Relaxed crystal structures

Tl3AlF6 (R-3), relaxed in r2SCAN+rVV10:
{"group": "R-3", "cell": {"a": 6.459, "c": 13.894}, "sites": [["Tl", "3a", 0, 0, 0], ["Tl", "6c", 0, 0, 0.2534], ["Al", "3b", 0, 0, 0.5], ["F", "18f", 0.0466, 0.2473, 0.5766]]}

TlAlF4 (P4/mmm), relaxed in r2SCAN+rVV10:
{"group": "P4/mmm", "cell": {"a": 3.632, "c": 6.249}, "sites": [["Tl", "1d", 0.5, 0.5, 0.5], ["Al", "1a", 0, 0, 0], ["F", "2f", 0, 0.5, 0], ["F", "2g", 0, 0, 0.2831]]}

K2Tl2Al3F13 (P2/m), relaxed in r2SCAN+rVV10:
{"group": "P2/m", "cell": {"a": 13.047, "b": 3.625, "c": 6.04, "beta": 102.26}, "sites": [["Al", "1a", 0, 0, 0], ["Al", "2m", 0.2818, 0, 0.1257], ["F", "1b", 0, 0.5, 0], ["F", "2n", 0.2779, 0.5, 0.1263], ["F", "2m", 0.1402, 0, 0.1292], ["F", "2m", 0.419, 0, 0.1298], ["F", "2m", -0.0235, 0, 0.2764], ["F", "2m", 0.303, 0, 0.4258], ["F", "2m", 0.2521, 0, 0.8256], ["K", "2n", 0.1361, 0.5, 0.5274], ["Tl", "2n", 0.413, 0.5, 0.731]]}

Rb2K2Al3F13 (P2/m), relaxed in r2SCAN+rVV10:
{"group": "P2/m", "cell": {"a": 13.046, "b": 3.636, "c": 6.07, "beta": 103.34}, "sites": [["Al", "1a", 0, 0, 0], ["Al", "2m", 0.2832, 0, 0.1301], ["F", "1b", 0, 0.5, 0], ["F", "2n", 0.28, 0.5, 0.1292], ["F", "2m", 0.1411, 0, 0.1305], ["F", "2m", 0.4211, 0, 0.1375], ["F", "2m", -0.0217, 0, 0.2761], ["F", "2m", 0.3059, 0, 0.4288], ["F", "2m", 0.2514, 0, 0.8303], ["K", "2n", 0.1354, 0.5, 0.5297], ["Rb", "2n", 0.4096, 0.5, 0.7415]]}

K2Tl2Al3F13 (P2/m), relaxed in r2SCAN+rVV10:
{"group": "P2/m", "cell": {"a": 12.406, "b": 3.643, "c": 6.799, "beta": 102.58}, "sites": [["Al", "1a", 0, 0, 0], ["Al", "2m", 0.7362, 0, 0.1452], ["F", "1b", 0, 0.5, 0], ["F", "2n", 0.7383, 0.5, 0.1382], ["F", "2m", 0.8568, 0, 0.0291], ["F", "2m", 0.619, 0, 0.2547], ["F", "2m", 0.0523, 0, 0.26], ["F", "2m", 0.8261, 0, 0.3853], ["F", "2m", 0.6508, 0, 0.8951], ["K", "1f", 0, 0.5, 0.5], ["K", "1e", 0.5, 0.5, 0], ["Tl", "2n", 0.2583, 0.5, 0.3599]]}

K2Tl2Al3F13 (P-1), relaxed in r2SCAN+rVV10:
{"group": "P-1", "cell": {"a": 12.393, "b": 3.647, "c": 6.861, "alpha": 89.94, "beta": 103.42, "gamma": 90.19}, "sites": [["Al", "1a", 0, 0, 0], ["Al", "2i", 0.7373, 0.0074, 0.1424], ["F", "1c", 0, 0.5, 0], ["F", "2i", 0.7391, 0.5063, 0.1362], ["F", "2i", 0.8559, 0.0017, 0.0241], ["F", "2i", 0.6221, 0.0006, 0.2557], ["F", "2i", 0.0524, 0.0034, 0.2594], ["F", "2i", 0.8305, 0.0086, 0.3797], ["F", "2i", 0.6478, 0.0073, 0.8962], ["K", "1g", 0, 0.5, 0.5], ["K", "1e", 0.5, 0.5, 0], ["Tl", "2i", 0.2599, 0.3743, 0.367]]}

K2Tl2Al3F13 (P21/c), relaxed in r2SCAN+rVV10:
{"group": "P2_1/a", "cell": {"a": 13.07, "b": 11.908, "c": 3.635, "beta": 89.71}, "sites": [["Al", "2a", 0, 0, 0], ["Al", "4e", 0.2683, 0.082, -0.0007], ["F", "2b", 0, 0, 0.5], ["F", "4e", 0.2625, 0.0795, 0.4994], ["F", "4e", 0.1385, 0.0152, -0.0006], ["F", "4e", 0.3906, 0.1455, -0.0066], ["F", "4e", 0.9804, 0.1465, -0.0001], ["F", "4e", 0.2083, 0.216, 0.0024], ["F", "4e", 0.3161, 0.9426, 0.0011], ["K", "4e", 0.8197, 0.1666, 0.5079], ["Tl", "4e", 0.0549, 0.3174, 0.4277]]}

Rb2Tl2Al3F13 (C2/m), relaxed in r2SCAN+rVV10:
{"group": "C2/m", "cell": {"a": 22.986, "b": 7.067, "c": 3.663, "beta": 90.13}, "sites": [["Rb", "4i", 0.132, 0, 0.5068], ["Tl", "4i", 0.4062, 0, 0.6698], ["Al", "2a", 0, 0, 0], ["Al", "4e", 0.25, 0.25, 0], ["F", "2c", 0, 0, 0.5], ["F", "4f", 0.25, 0.25, 0.5], ["F", "4i", 0.2331, 0, 0.9999], ["F", "8j", 0.0556, 0.18, 0.9991], ["F", "8j", 0.1745, 0.2942, 0.9978]]}

Rb2Tl2Al3F13 (P2/m), relaxed in r2SCAN+rVV10:
{"group": "P2/m", "cell": {"a": 7.085, "b": 3.657, "c": 12.331, "beta": 100.57}, "sites": [["Rb", "1a", 0, 0, 0], ["Rb", "1g", 0.5, 0, 0.5], ["Tl", "2m", 0.1665, 0, 0.7376], ["Al", "1e", 0.5, 0.5, 0], ["Al", "2n", 0.3173, 0.5, 0.2574], ["F", "1d", 0.5, 0, 0], ["F", "2m", 0.3228, 0, 0.2529], ["F", "2n", 0.0777, 0.5, 0.1833], ["F", "2n", 0.2382, 0.5, 0.3848], ["F", "2n", 0.2709, 0.5, 0.9151], ["F", "2n", 0.3893, 0.5, 0.1211], ["F", "2n", 0.4351, 0.5, 0.6764]]}

Cs2Tl2Al3F13 (P2/m), relaxed in r2SCAN+rVV10:
{"group": "P2/m", "cell": {"a": 7.156, "b": 3.69, "c": 12.645, "beta": 98.8}, "sites": [["Cs", "1a", 0, 0, 0], ["Cs", "1g", 0.5, 0, 0.5], ["Tl", "2m", 0.1831, 0, 0.7422], ["Al", "1e", 0.5, 0.5, 0], ["Al", "2n", 0.3026, 0.5, 0.2493], ["F", "1d", 0.5, 0, 0], ["F", "2m", 0.308, 0, 0.2431], ["F", "2n", 0.0629, 0.5, 0.1872], ["F", "2n", 0.2324, 0.5, 0.3767], ["F", "2n", 0.2888, 0.5, 0.9078], ["F", "2n", 0.3624, 0.5, 0.1104], ["F", "2n", 0.4522, 0.5, 0.6949]]}

K2Tl2Al3F13 (P21/m), relaxed in r2SCAN+rVV10:
{"group": "P2_1/m", "cell": {"a": 6.909, "b": 7.139, "c": 12.238, "beta": 102.32}, "sites": [["K", "2e", 0.045, 0.25, 0.4975], ["K", "2e", 0.4519, 0.25, 0.9913], ["Tl", "2e", 0.4281, 0.25, 0.2956], ["Tl", "2e", 0.6777, 0.25, 0.7536], ["Al", "2a", 0, 0, 0], ["Al", "4f", 0.1526, 0.5022, 0.7386], ["F", "2e", 0.0489, 0.25, 0.0341], ["F", "2e", 0.2087, 0.25, 0.7352], ["F", "2e", 0.9103, 0.25, 0.2548], ["F", "4f", 0.0451, 0.0454, 0.8603], ["F", "4f", 0.0847, 0.535, 0.3495], ["F", "4f", 0.2512, 0.5459, 0.0526], ["F", "4f", 0.2578, 0.5383, 0.6189], ["F", "4f", 0.3865, 0.5396, 0.828]]}

Rb2Tl2Al3F13 (P21/m), relaxed in r2SCAN+rVV10:
{"group": "P2_1/m", "cell": {"a": 7.088, "b": 7.176, "c": 12.439, "beta": 100.93}, "sites": [["Rb", "2e", 0.0568, 0.25, 0.4948], ["Rb", "2e", 0.4493, 0.25, 0.9885], ["Tl", "2e", 0.4352, 0.25, 0.2993], ["Tl", "2e", 0.6917, 0.25, 0.7549], ["Al", "2a", 0, 0, 0], ["Al", "4f", 0.1648, 0.5021, 0.7435], ["F", "2e", 0.2195, 0.25, 0.7388], ["F", "2e", 0.894, 0.25, 0.248], ["F", "2e", 1.0373, 0.25, 0.0329], ["F", "4f", 0.0683, 0.5363, 0.3355], ["F", "4f", 0.0734, 0.044, 0.8689], ["F", "4f", 0.239, 0.543, 0.0633], ["F", "4f", 0.261, 0.54, 0.6222], ["F", "4f", 0.3967, 0.5403, 0.8237]]}

K2Tl2Al3F13 (P21/m), relaxed in r2SCAN+rVV10:
{"group": "P2_1/m", "cell": {"a": 6.217, "b": 7.215, "c": 13.003, "beta": 88.31}, "sites": [["Tl", "2e", -0.0874, 0.25, 0.5295], ["K", "2e", 0.4795, 0.25, 1.083], ["Tl", "2e", 0.3942, 0.25, 0.3817], ["K", "2e", 0.6512, 0.25, 0.8102], ["Al", "2a", 0, 0, 0], ["Al", "4f", 0.1565, 0.4997, 0.7282], ["F", "2e", 0.0642, 0.25, -0.0118], ["F", "2e", 0.1819, 0.25, 0.7556], ["F", "2e", 0.8747, 0.25, 0.295], ["F", "4f", 0.0677, -0.0341, 0.8626], ["F", "4f", 0.117, 0.5292, 0.3066], ["F", "4f", 0.2678, 0.5429, 0.0309], ["F", "4f", 0.2444, 0.4662, 0.597], ["F", "4f", 0.4261, 0.5387, 0.7636]]}
